Relaxed structures from a DFT study of C on N's site in ScAl7N8 (Cm)

They can include metastable forms and reference structures, such as a clean host or a free molecule. Learned potentials proposed many of the starting structures, and made any amorphous part.

A periodic cell (Al28CN31Sc4, charge +1, net moment 2 μB), relaxed in HSE06:
64
Lattice="-5.0116 6.3218 5.4805 5.0116 6.3218 -5.4805 -5.0257 6.3218 -5.484" pbc="T T T"
Al 0.029 11.033 -8.225
Al -2.49 9.479 -7.358
N -0.613 9.477 -7.428
Al -2.452 12.622 -7.29
N -0.532 12.603 -7.268
Al -2.533 15.799 -7.318
Al -4.902 9.601 -5.585
N -2.985 6.332 -5.488
Al 0.002 6.318 -5.478
N -2.979 9.502 -5.49
Sc -0.028 9.496 -5.495
N 2.075 9.453 -5.471
N -2.966 12.641 -5.475
Al -4.99 15.811 -5.455
N -3.036 15.806 -5.465
Al -2.463 7.891 -4.551
N -0.568 7.819 -4.502
Al 2.349 7.874 -4.49
C -5.637 8.159 -4.479
N -5.588 10.982 -4.522
Al -2.452 11.094 -4.529
N -0.573 11.145 -4.479
Al -2.467 14.208 -4.539
N -5.606 14.323 -4.5
N -5.595 17.32 -4.513
Al 0.031 4.783 -2.772
Al -4.983 11.033 -2.752
N -3.079 4.715 -2.723
N 1.943 4.754 -2.735
N -3.087 7.902 -2.735
Al -0.006 7.885 -2.717
N 1.901 7.872 -2.677
N -3.078 11.044 -2.726
Al 0.037 11.076 -2.724
Al -4.983 14.236 -2.744
N -3.071 14.23 -2.726
Al -4.976 7.867 -2.591
N -0.509 3.184 -1.882
N -0.631 6.318 -1.934
N -5.649 9.464 -1.946
Al -2.507 12.639 -1.852
N -0.613 12.643 -1.917
Al -2.424 3.148 -1.841
Al -2.508 6.297 -1.839
Al -2.441 9.488 -1.822
N -0.528 9.484 -1.818
Al -7.459 12.643 -1.836
N -5.539 12.633 -1.841
Sc -0.014 0.02 -0.004
N -3.024 6.307 0.017
Sc -0.003 6.348 -0.005
Sc -5.034 9.49 0.006
N -2.967 9.479 -0.005
N -3.034 12.628 0.01
Al -4.974 6.309 0.058
Al -2.451 4.72 0.95
Al -2.463 7.914 0.937
Al -2.458 11.035 0.939
Al -7.496 11.082 0.94
N -5.592 7.814 0.979
N -5.612 11.164 0.961
Al -4.972 7.881 2.734
N -3.067 7.885 2.749
N -3.064 4.746 2.757

A periodic cell (Al28CN31Sc4, net moment 1 μB), relaxed in HSE06:
64
Lattice="-5.0116 6.3218 5.4805 5.0116 6.3218 -5.4805 -5.0257 6.3218 -5.484" pbc="T T T"
Al 0.021 11.03 -8.211
N -0.63 9.466 -7.429
Al -2.506 9.475 -7.346
Al -2.451 12.633 -7.3
N -0.529 12.604 -7.262
Al -2.528 15.78 -7.322
N -2.983 6.321 -5.479
Al 0.002 6.307 -5.463
Sc 4.983 6.345 -5.461
Al -4.926 9.518 -5.531
N -2.986 9.493 -5.484
Sc -0.059 9.479 -5.482
N 2.005 9.476 -5.487
N -2.969 12.634 -5.474
N -3.041 15.795 -5.46
Al -4.993 15.801 -5.449
N -0.592 7.798 -4.491
Al -2.484 7.881 -4.526
Al 2.446 7.886 -4.543
C -5.627 8.052 -4.453
N -5.605 10.947 -4.508
Al -2.461 11.08 -4.526
N -0.584 11.146 -4.467
Al -2.474 14.2 -4.534
N -5.607 14.307 -4.496
N -5.605 17.302 -4.499
N -3.085 4.719 -2.723
N 1.937 4.749 -2.728
Al 0.024 4.762 -2.75
N -3.045 7.897 -2.691
Al 0.002 7.872 -2.72
N 1.904 7.871 -2.708
Al -4.999 11.014 -2.738
N -3.088 11.031 -2.723
Al 0.03 11.072 -2.712
Al -4.992 14.226 -2.736
N -3.082 14.223 -2.723
Al -4.942 7.87 -2.646
N -0.525 3.167 -1.856
N -0.622 6.302 -1.918
N -5.648 9.453 -1.922
N -0.628 12.636 -1.912
Al -2.45 3.15 -1.821
Al -2.5 6.296 -1.825
Al -2.436 9.475 -1.809
N -0.527 9.477 -1.81
Al -7.47 12.63 -1.826
N -5.554 12.624 -1.833
Al -2.522 12.628 -1.842
N -3.024 6.303 0.03
Sc -0.008 6.315 0.009
Sc -5.031 9.476 0.011
N -2.962 9.47 0.01
N -3.064 12.612 0.004
Al -4.977 6.302 0.054
Al -2.471 4.696 0.947
Al -2.466 7.903 0.95
Al -2.469 11.038 0.944
Al -7.498 11.073 0.944
N -5.6 7.801 0.987
N -5.616 11.147 0.978
Al -4.991 7.873 2.748
N -3.072 4.736 2.764
N -3.081 7.877 2.76

A periodic cell (Al28CN31Sc4, charge -1), relaxed in HSE06:
64
Lattice="-5.0116 6.3218 5.4805 5.0116 6.3218 -5.4805 -5.0257 6.3218 -5.484" pbc="T T T"
Al 0.015 11.058 -8.216
N -0.627 9.481 -7.425
Al -2.51 9.495 -7.333
N -0.526 12.634 -7.264
Al -2.439 12.658 -7.31
Al -2.518 15.797 -7.33
Al -0.011 6.328 -5.459
Al -4.973 9.475 -5.472
N -3 9.519 -5.485
Sc -0.042 9.474 -5.481
N 2.019 9.489 -5.49
N -2.955 12.654 -5.479
N -3.04 15.804 -5.464
Al -4.995 15.803 -5.45
Al 2.576 7.9 -4.553
N -0.628 7.814 -4.492
C -5.544 7.933 -4.534
Al -2.541 7.893 -4.536
N -5.603 10.993 -4.51
Al -2.46 11.09 -4.538
N -0.579 11.151 -4.489
Al -2.462 14.214 -4.537
N -5.605 14.306 -4.502
N -5.618 17.271 -4.484
N -3.084 4.737 -2.728
Al 0.031 4.774 -2.743
N 1.941 4.769 -2.726
Al -4.977 7.908 -2.735
N -3.052 7.924 -2.685
Al 0.01 7.887 -2.741
N 1.914 7.889 -2.721
Al -4.995 11.032 -2.748
N -3.084 11.048 -2.73
Al 0.029 11.086 -2.735
Al -4.987 14.246 -2.743
N -3.079 14.247 -2.729
N -0.646 12.644 -1.966
N -0.526 3.191 -1.852
N -0.627 6.323 -1.931
N -5.644 9.49 -1.909
Al -2.442 3.17 -1.818
Al -2.509 6.325 -1.834
Al -2.435 9.491 -1.816
N -0.52 9.492 -1.818
Al -7.449 12.643 -1.838
N -5.54 12.645 -1.846
Al -2.523 12.648 -1.837
Al -4.98 6.32 0.043
N -3.028 6.322 0.026
Sc 0.006 6.324 -0.006
Sc -5.012 9.487 0.005
N -2.948 9.486 0.008
N -7.929 12.628 -0.019
N -3.086 12.631 0.002
Sc 0.033 12.584 -0.039
Al -2.461 4.712 0.936
Al -2.462 7.918 0.947
Al -7.475 11.077 0.942
Al -2.465 11.067 0.94
N -5.592 7.82 0.987
N -5.598 11.15 0.984
N -3.07 4.753 2.752
Al -4.996 7.894 2.759
N -3.077 7.894 2.759

A periodic cell (Al28CN31Sc4, charge +1), relaxed in HSE06:
64
Lattice="-5.0116 6.3218 5.4805 5.0116 6.3218 -5.4805 -5.0257 6.3218 -5.484" pbc="T T T"
Al 0.042 11.054 -8.24
N -0.598 9.467 -7.504
Al -2.448 9.478 -7.435
Al -2.475 12.633 -7.296
N -0.534 12.633 -7.298
Al -2.526 15.781 -7.271
Al -4.731 9.467 -5.761
Al 0.023 6.323 -5.47
N 1.995 6.337 -5.459
N -3.052 6.358 -5.482
N -2.868 9.495 -5.541
Sc -0.155 9.476 -5.512
N 1.892 9.473 -5.547
N -3.053 12.594 -5.474
Al -4.996 15.807 -5.446
N -3.058 15.797 -5.437
Al -2.506 14.177 -4.553
N -0.582 7.789 -4.468
Al -2.464 7.868 -4.515
Al 2.394 7.981 -4.527
Al -2.435 11.091 -4.518
N -0.565 11.157 -4.452
N -5.575 14.24 -4.54
N -5.581 17.365 -4.53
C -5.673 8.514 -4.411
N -5.67 10.426 -4.427
Al 0.029 4.796 -2.784
N 1.939 4.757 -2.751
Al -4.966 14.212 -2.767
N -3.071 4.732 -2.732
N -3.052 7.902 -2.687
Al 0.01 7.875 -2.684
N 1.906 7.884 -2.688
Al -4.984 10.943 -2.653
N -3.085 11.03 -2.72
Al 0.031 11.075 -2.677
N -3.068 14.21 -2.735
Al -4.955 7.956 -2.611
N -0.516 3.17 -1.949
N -0.597 6.295 -1.853
N -5.554 12.609 -1.868
N -0.604 12.648 -1.855
Al -2.469 3.15 -1.843
Al -2.491 6.293 -1.829
N -5.644 9.465 -1.778
Al -2.421 9.473 -1.796
N -0.525 9.479 -1.801
Al -7.489 12.635 -1.821
Al -2.504 12.639 -1.838
Al -4.96 6.291 0.036
N -2.967 6.258 0.046
N -2.935 9.472 0.024
Sc -0.105 0.187 0.094
Sc -0.095 6.151 0.085
Sc -5.011 9.475 0.112
Al -2.437 7.89 0.937
Al -7.528 11.099 0.927
Al -2.44 11.059 0.932
Al -2.578 4.598 0.959
N -5.624 7.755 0.973
N -5.637 11.193 0.966
Al -4.989 7.839 2.712
N -3.077 7.874 2.733
N -3.071 4.723 2.782

A periodic cell (Al28CN31Sc4, charge +5), relaxed in DD-RSH-CAM:
64
Lattice="-5.0116 6.3218 5.4805 5.0116 6.3218 -5.4805 -5.0257 6.3218 -5.484" pbc="T T T"
Al 0.058 11.017 -8.281
Al -2.441 9.457 -7.474
N -0.604 9.482 -7.528
Al -2.752 15.781 -7.353
Al -2.491 12.598 -7.319
N -0.54 12.618 -7.338
Al -4.634 9.582 -5.739
Sc -0.195 9.498 -5.577
N -3.02 6.344 -5.474
N -2.817 9.456 -5.505
N 1.932 9.45 -5.489
N -3.021 12.585 -5.48
Al -4.977 15.79 -5.458
N -2.988 15.784 -5.505
Sc 4.928 6.4 -5.436
Al -2.489 14.178 -4.555
N -5.588 17.326 -4.569
Al -2.354 7.82 -4.545
N -0.407 7.77 -4.485
Al 1.851 7.877 -4.54
Al -2.37 11.119 -4.522
N -0.477 11.177 -4.484
N -5.593 14.272 -4.549
N -5.459 10.58 -4.346
C -5.544 9.415 -3.694
Al 0.043 4.739 -2.79
N 1.937 4.727 -2.764
Al -4.957 14.257 -2.785
N -3.062 4.697 -2.743
N -2.968 7.871 -2.737
N 1.895 7.851 -2.699
N -2.986 11.067 -2.716
Al -0.002 11.091 -2.675
N -3.061 14.22 -2.745
Al -4.765 7.759 -2.558
Al -0.024 7.833 -2.636
Al -4.803 11.238 -2.627
N -5.609 9.46 -2.32
N -0.59 6.244 -1.876
N -0.58 12.666 -1.876
Al -2.464 3.13 -1.819
N -0.51 3.12 -1.82
Al -2.451 6.227 -1.843
Al -2.382 9.483 -1.804
N -0.494 9.468 -1.813
Al -7.501 12.654 -1.839
N -5.561 12.666 -1.826
Al -2.452 12.688 -1.839
Sc -5.118 9.473 -0.08
Al -4.98 6.343 0.018
N -3.003 6.294 -0.007
N -3.037 9.463 -0.045
Al -5.005 12.567 -0.004
N -3.015 12.62 -0.005
Sc -0.08 6.23 0.063
Al -2.919 4.7 0.936
N -5.602 7.825 0.938
Al -2.47 7.914 0.907
Al -2.474 11.014 0.908
Al -7.51 11.066 0.928
N -5.617 11.107 0.944
Al -4.959 7.862 2.697
N -3.068 7.872 2.708
N -3.098 4.748 2.77

A periodic cell (Al28CN31Sc4, charge +4, net moment 1 μB), relaxed in DD-RSH-CAM:
64
Lattice="-5.0116 6.3218 5.4805 5.0116 6.3218 -5.4805 -5.0257 6.3218 -5.484" pbc="T T T"
Al 0.047 10.998 -8.256
N -0.615 9.461 -7.477
Al -2.465 9.445 -7.418
Al -2.493 12.588 -7.299
N -0.541 12.604 -7.326
Al -2.7 15.77 -7.338
Al -4.737 9.572 -5.671
N -3.041 6.326 -5.47
Al 0.037 6.285 -5.451
N -2.916 9.452 -5.484
Sc -0.126 9.481 -5.525
N 1.962 9.457 -5.503
N -3.033 12.585 -5.472
Al -4.975 15.773 -5.458
N -2.992 15.777 -5.487
N 2.054 6.331 -5.448
Sc 4.92 6.366 -5.442
Al -2.485 14.166 -4.55
Al -2.403 7.827 -4.541
N -0.514 7.771 -4.48
Al 2.144 7.938 -4.497
Al -2.414 11.094 -4.521
N -0.554 11.157 -4.48
N -5.598 14.264 -4.53
N -5.59 17.299 -4.548
N -5.637 10.615 -4.362
C -5.812 9.315 -3.723
Al 0.043 4.728 -2.777
Al -4.971 14.235 -2.762
N -3.067 4.69 -2.74
N 1.938 4.714 -2.745
Al -0.026 7.825 -2.672
N 1.881 7.836 -2.681
N -2.997 7.864 -2.72
N -3.033 11.045 -2.709
Al 0.014 11.069 -2.707
Al -4.862 11.159 -2.654
N -3.068 14.207 -2.741
Al -4.796 7.773 -2.551
N -5.674 9.422 -2.278
N -0.596 6.239 -1.877
N -0.588 12.639 -1.887
Al -2.466 3.122 -1.833
N -0.52 3.107 -1.817
Al -2.462 6.227 -1.833
Al -2.393 9.472 -1.801
N -0.503 9.457 -1.813
Al -7.498 12.632 -1.825
N -5.549 12.631 -1.813
Al -2.467 12.664 -1.842
Sc -5.115 9.466 -0.085
Al -4.961 6.3 0.045
N -2.99 6.274 0.014
N -3.032 9.459 -0.029
Sc -0.084 6.221 0.066
Al -2.649 4.673 0.949
N -5.592 7.811 0.942
Al -2.473 7.904 0.923
Al -2.468 11.003 0.932
Al -7.503 11.065 0.933
N -5.599 11.11 0.947
Al -4.96 7.848 2.707
N -3.067 7.859 2.729
N -3.092 4.731 2.764

A periodic cell (Al28CN31Sc4, charge +3), relaxed in DD-RSH-CAM:
64
Lattice="-5.0116 6.3218 5.4805 5.0116 6.3218 -5.4805 -5.0257 6.3218 -5.484" pbc="T T T"
Al 0.048 10.994 -8.254
N -0.618 9.452 -7.479
Al -2.47 9.447 -7.408
Al -2.496 12.595 -7.298
N -0.537 12.607 -7.337
Al -2.661 15.761 -7.348
Al -4.753 9.522 -5.62
N -3.049 6.324 -5.476
N -2.915 9.46 -5.481
Sc -0.127 9.465 -5.515
N 1.923 9.493 -5.549
N -3.03 12.586 -5.469
Al -4.967 15.767 -5.464
N -2.991 15.782 -5.487
Al 0.085 6.314 -5.431
N 2.11 6.396 -5.412
Sc 4.908 6.362 -5.445
Al -2.484 14.168 -4.554
Al -2.421 7.827 -4.539
N -0.555 7.766 -4.475
Al -2.418 11.092 -4.517
N -0.56 11.158 -4.483
N -5.595 14.252 -4.535
N -5.586 17.289 -4.546
Al 2.343 8.078 -4.428
N -5.667 10.609 -4.387
C -5.994 9.234 -3.765
N -3.063 4.699 -2.753
Al 0.043 4.719 -2.769
Al -4.971 14.223 -2.763
N 1.94 4.714 -2.74
Al -0.027 7.82 -2.682
N 1.85 7.826 -2.652
N -2.991 7.871 -2.711
N -3.045 11.045 -2.703
Al -4.888 11.105 -2.678
Al 0.02 11.065 -2.712
N -3.067 14.208 -2.746
Al -4.802 7.79 -2.606
N -5.695 9.394 -2.257
N -0.604 6.231 -1.876
N -0.59 12.634 -1.897
Al -2.47 3.129 -1.839
N -0.515 3.099 -1.808
Al -2.468 6.235 -1.831
Al -2.396 9.474 -1.799
N -0.51 9.458 -1.814
Al -7.488 12.625 -1.822
N -5.532 12.611 -1.811
Al -2.472 12.67 -1.829
Sc -5.112 9.464 -0.101
Al -4.959 6.299 0.036
N -2.998 6.284 0.015
N -3.026 9.473 -0.02
Sc -0.084 6.194 0.064
Al -2.62 4.665 0.941
N -5.589 7.813 0.94
Al -2.471 7.907 0.922
Al -2.462 11.026 0.939
Al -7.492 11.071 0.923
N -5.579 11.117 0.943
Al -4.96 7.846 2.708
N -3.063 7.858 2.732
N -3.09 4.732 2.763

A periodic cell (Al28CN31Sc4, charge +2, net moment 1 μB), relaxed in DD-RSH-CAM:
64
Lattice="-5.0116 6.3218 5.4805 5.0116 6.3218 -5.4805 -5.0257 6.3218 -5.484" pbc="T T T"
Al 0.047 11.056 -8.251
Al -2.425 9.474 -7.456
N -0.585 9.472 -7.514
Al -2.487 12.619 -7.282
N -0.548 12.634 -7.302
Al -2.536 15.791 -7.251
Al -4.67 9.514 -5.845
Al 0.019 6.324 -5.472
N -3.046 6.363 -5.483
N -2.839 9.491 -5.549
Sc -0.152 9.482 -5.525
N 1.93 9.451 -5.527
N -3.059 12.588 -5.465
N 2.019 6.348 -5.447
Al -4.998 15.809 -5.448
N -3.063 15.798 -5.43
N -0.557 7.797 -4.465
Al -2.441 7.867 -4.526
Al 2.286 7.959 -4.484
Al -2.428 11.095 -4.514
N -0.557 11.153 -4.455
N -5.578 14.246 -4.538
Al -2.508 14.178 -4.548
N -5.576 17.377 -4.539
C -5.684 8.776 -4.407
N -5.641 10.344 -4.419
Al 0.025 4.812 -2.795
N 1.937 4.754 -2.751
Al -4.958 14.214 -2.772
N -3.074 4.733 -2.729
N -3.102 7.906 -2.719
Al 0.001 7.881 -2.666
N 1.904 7.883 -2.662
N -3.086 11.037 -2.718
Al 0.027 11.072 -2.676
N -3.065 14.21 -2.731
Al -4.974 10.951 -2.617
Al -4.993 7.96 -2.539
N -0.516 3.177 -1.976
Al -2.463 3.147 -1.853
N -0.612 6.303 -1.858
N -5.552 12.614 -1.866
N -0.6 12.651 -1.858
Al -2.503 6.29 -1.837
N -5.653 9.478 -1.76
Al -2.434 9.479 -1.798
N -0.541 9.48 -1.803
Al -7.488 12.637 -1.826
Al -2.498 12.647 -1.839
Al -4.965 6.291 0.044
N -2.962 6.251 0.043
N -2.937 9.472 0.023
Sc -0.091 0.191 0.078
Sc -0.106 6.161 0.084
Sc -5.012 9.481 0.135
Al -2.436 7.891 0.936
Al -7.527 11.096 0.931
Al -2.433 11.056 0.934
Al -2.6 4.606 0.969
N -5.626 7.749 0.97
N -5.638 11.207 0.963
Al -4.984 7.837 2.701
N -3.073 7.874 2.73
N -3.072 4.72 2.783

A periodic cell (Al28CN31Sc4, charge +1, net moment 2 μB), relaxed in DD-RSH-CAM:
64
Lattice="-5.0116 6.3218 5.4805 5.0116 6.3218 -5.4805 -5.0257 6.3218 -5.484" pbc="T T T"
Al 0.028 11.032 -8.224
Al -2.493 9.48 -7.362
N -0.618 9.476 -7.434
Al -2.454 12.625 -7.289
N -0.535 12.607 -7.27
Al -2.532 15.798 -7.317
Al -4.896 9.604 -5.59
N -2.977 6.332 -5.487
N -2.978 9.502 -5.493
Sc -0.033 9.501 -5.5
N 2.069 9.453 -5.468
N -2.962 12.642 -5.474
Al -4.989 15.808 -5.453
N -3.034 15.806 -5.464
N -0.565 7.818 -4.502
Al -2.461 7.894 -4.549
Al 2.339 7.872 -4.495
C -5.627 8.153 -4.488
N -5.584 10.981 -4.523
Al -2.451 11.093 -4.53
N -0.574 11.149 -4.478
Al -2.464 14.207 -4.538
N -5.607 14.325 -4.499
N -5.594 17.317 -4.511
Al 0.03 4.785 -2.769
Al -4.983 11.029 -2.753
N -3.082 4.716 -2.724
N 1.942 4.757 -2.737
N -3.088 7.9 -2.732
Al -0.008 7.884 -2.714
N 1.899 7.874 -2.685
N -3.078 11.046 -2.727
Al 0.035 11.077 -2.727
Al -4.983 14.237 -2.746
N -3.072 14.23 -2.727
Al -4.973 7.87 -2.582
N -0.514 3.187 -1.881
N -0.634 6.318 -1.934
N -5.649 9.463 -1.941
Al -2.51 12.64 -1.852
N -0.616 12.643 -1.921
Al -2.428 3.148 -1.837
Al -2.508 6.295 -1.838
Al -2.443 9.49 -1.821
N -0.532 9.484 -1.818
Al -7.459 12.64 -1.839
N -5.543 12.632 -1.842
Sc -0.006 0.013 -0.009
N -3.023 6.307 0.019
Sc -0.001 6.35 -0.004
Sc -5.03 9.492 0.01
N -2.963 9.478 -0.002
Al -5.014 12.636 0.002
N -3.036 12.627 0.012
Al -4.973 6.309 0.058
Al -2.445 4.717 0.949
Al -2.461 7.914 0.94
Al -2.456 11.035 0.94
Al -7.491 11.08 0.942
N -5.591 7.811 0.98
N -5.611 11.166 0.966
Al -4.974 7.883 2.735
N -3.07 7.884 2.75
N -3.066 4.743 2.755

A periodic cell (Al28CN31Sc4, net moment 1 μB), relaxed in DD-RSH-CAM:
64
Lattice="-5.0116 6.3218 5.4805 5.0116 6.3218 -5.4805 -5.0257 6.3218 -5.484" pbc="T T T"
Al 0.02 11.028 -8.211
N -0.631 9.466 -7.429
Al -2.506 9.475 -7.346
Al -2.451 12.633 -7.299
N -0.529 12.603 -7.262
Al -2.528 15.781 -7.322
N -2.98 6.32 -5.479
Al 0.002 6.307 -5.46
Sc 4.988 6.334 -5.467
Al -4.926 9.524 -5.531
N -2.986 9.493 -5.483
Sc -0.058 9.479 -5.483
N 2.006 9.477 -5.487
N -2.967 12.634 -5.473
N -3.041 15.795 -5.459
Al -4.994 15.8 -5.448
N -0.592 7.798 -4.491
Al -2.481 7.88 -4.526
Al 2.441 7.886 -4.544
C -5.626 8.049 -4.454
N -5.605 10.949 -4.507
Al -2.46 11.081 -4.526
N -0.585 11.147 -4.468
Al -2.473 14.199 -4.534
N -5.608 14.308 -4.495
N -5.607 17.3 -4.498
Al 0.023 4.764 -2.75
N -3.087 4.72 -2.723
N 1.935 4.748 -2.728
N -3.046 7.897 -2.691
Al 0.002 7.87 -2.72
N 1.903 7.871 -2.707
Al -5 11.013 -2.739
N -3.089 11.031 -2.723
Al 0.028 11.072 -2.715
Al -4.994 14.228 -2.736
N -3.084 14.223 -2.723
Al -4.941 7.872 -2.641
N -0.526 3.167 -1.857
N -0.623 6.302 -1.919
N -5.648 9.455 -1.921
N -0.629 12.636 -1.915
Al -2.449 3.151 -1.821
Al -2.5 6.297 -1.826
Al -2.435 9.474 -1.809
N -0.528 9.477 -1.81
Al -7.468 12.63 -1.827
N -5.554 12.625 -1.832
Al -2.522 12.628 -1.844
N -3.024 6.303 0.03
Sc -0.007 6.317 0.008
Sc -5.03 9.476 0.012
N -2.961 9.469 0.01
N -3.062 12.61 0.004
Al -4.979 6.302 0.056
Al -2.469 4.696 0.947
Al -2.468 11.036 0.945
Al -7.495 11.073 0.945
N -5.601 7.801 0.987
Al -2.465 7.903 0.95
N -5.616 11.148 0.979
Al -4.992 7.872 2.746
N -3.074 4.736 2.763
N -3.082 7.877 2.76

A periodic cell (Al28CN31Sc4, charge -1), relaxed in DD-RSH-CAM:
64
Lattice="-5.0116 6.3218 5.4805 5.0116 6.3218 -5.4805 -5.0257 6.3218 -5.484" pbc="T T T"
Al 0.014 11.056 -8.217
N -0.628 9.481 -7.425
Al -2.51 9.495 -7.334
N -0.527 12.634 -7.265
Al -2.438 12.658 -7.31
Al -2.518 15.797 -7.331
Al -0.013 6.328 -5.457
Al -4.975 9.475 -5.47
N -3 9.519 -5.484
Sc -0.042 9.474 -5.481
N 2.02 9.489 -5.49
Sc -5.019 12.646 -5.49
N -2.954 12.654 -5.479
N -3.039 15.804 -5.464
Al -4.996 15.803 -5.447
Al 2.578 7.901 -4.552
N -0.628 7.814 -4.492
C -5.544 7.933 -4.534
Al -2.539 7.891 -4.536
N -5.603 10.993 -4.51
Al -2.458 11.091 -4.538
N -0.58 11.152 -4.489
Al -2.46 14.213 -4.537
N -5.605 14.306 -4.501
N -5.618 17.271 -4.484
N -3.085 4.737 -2.728
Al 0.03 4.775 -2.744
N 1.94 4.768 -2.727
Al -4.978 7.909 -2.736
N -3.054 7.924 -2.685
Al 0.009 7.885 -2.742
N 1.913 7.89 -2.722
Al -4.996 11.03 -2.749
N -3.085 11.048 -2.73
Al 0.028 11.088 -2.736
Al -4.988 14.247 -2.744
N -3.08 14.247 -2.729
N -0.647 12.644 -1.966
N -0.527 3.191 -1.852
N -0.627 6.323 -1.931
N -5.645 9.49 -1.91
Al -2.441 3.17 -1.818
Al -2.509 6.325 -1.835
Al -2.434 9.491 -1.816
N -0.521 9.492 -1.818
Al -7.448 12.643 -1.838
N -5.541 12.645 -1.846
Al -2.523 12.648 -1.838
Al -4.982 6.32 0.045
N -3.027 6.322 0.026
Sc -5.011 9.487 0.005
N -2.947 9.486 0.008
N -7.928 12.628 -0.019
N -3.086 12.631 0.002
Sc 0.034 12.584 -0.039
Al -2.459 4.711 0.937
Al -2.46 7.919 0.947
Al -7.473 11.078 0.942
Al -2.463 11.066 0.94
N -5.592 7.82 0.987
N -5.598 11.15 0.984
N -3.071 4.753 2.752
Al -4.996 7.892 2.757
N -3.078 7.895 2.759

A periodic cell (Al28CN31Sc4, charge +1), relaxed in DD-RSH-CAM:
64
Lattice="-5.0116 6.3218 5.4805 5.0116 6.3218 -5.4805 -5.0257 6.3218 -5.484" pbc="T T T"
Al 0.042 11.052 -8.24
N -0.602 9.467 -7.505
Al -2.45 9.477 -7.432
Al -2.475 12.635 -7.299
N -0.535 12.633 -7.297
Al -2.527 15.781 -7.27
Al -4.735 9.469 -5.758
Al 0.022 6.321 -5.467
N 1.996 6.336 -5.459
N -3.043 6.355 -5.481
N -2.874 9.495 -5.541
Sc -0.156 9.476 -5.513
N 1.892 9.474 -5.545
N -3.047 12.598 -5.473
Al -4.994 15.807 -5.448
N -3.057 15.796 -5.436
N -0.583 7.788 -4.469
Al -2.462 7.868 -4.515
Al 2.391 7.981 -4.53
Al -2.437 11.091 -4.519
N -0.57 11.157 -4.455
N -5.578 14.247 -4.536
Al -2.503 14.18 -4.548
N -5.583 17.361 -4.528
C -5.671 8.509 -4.41
N -5.669 10.431 -4.427
Al 0.03 4.795 -2.782
N 1.94 4.756 -2.75
Al -4.967 14.213 -2.766
N -3.073 4.734 -2.731
N -3.051 7.901 -2.686
Al 0.01 7.876 -2.686
N 1.904 7.887 -2.691
Al -4.984 10.938 -2.651
N -3.087 11.03 -2.72
Al 0.031 11.073 -2.683
N -3.07 14.21 -2.733
Al -4.953 7.959 -2.605
N -0.516 3.171 -1.945
N -0.599 6.296 -1.86
N -5.555 12.608 -1.867
N -0.606 12.647 -1.866
Al -2.47 3.151 -1.843
Al -2.491 6.293 -1.829
N -5.645 9.465 -1.775
Al -2.42 9.473 -1.796
N -0.528 9.48 -1.804
Al -7.488 12.631 -1.825
Al -2.506 12.639 -1.838
Al -4.962 6.291 0.04
N -2.966 6.26 0.045
N -2.934 9.472 0.025
Sc -0.098 0.181 0.084
Sc -0.092 6.161 0.08
Sc -5.01 9.476 0.114
Al -2.437 7.891 0.939
Al -7.522 11.095 0.931
Al -2.44 11.059 0.934
Al -2.574 4.598 0.957
N -5.623 7.755 0.974
N -5.634 11.193 0.97
Al -4.989 7.841 2.711
N -3.077 7.873 2.735
N -3.072 4.72 2.779
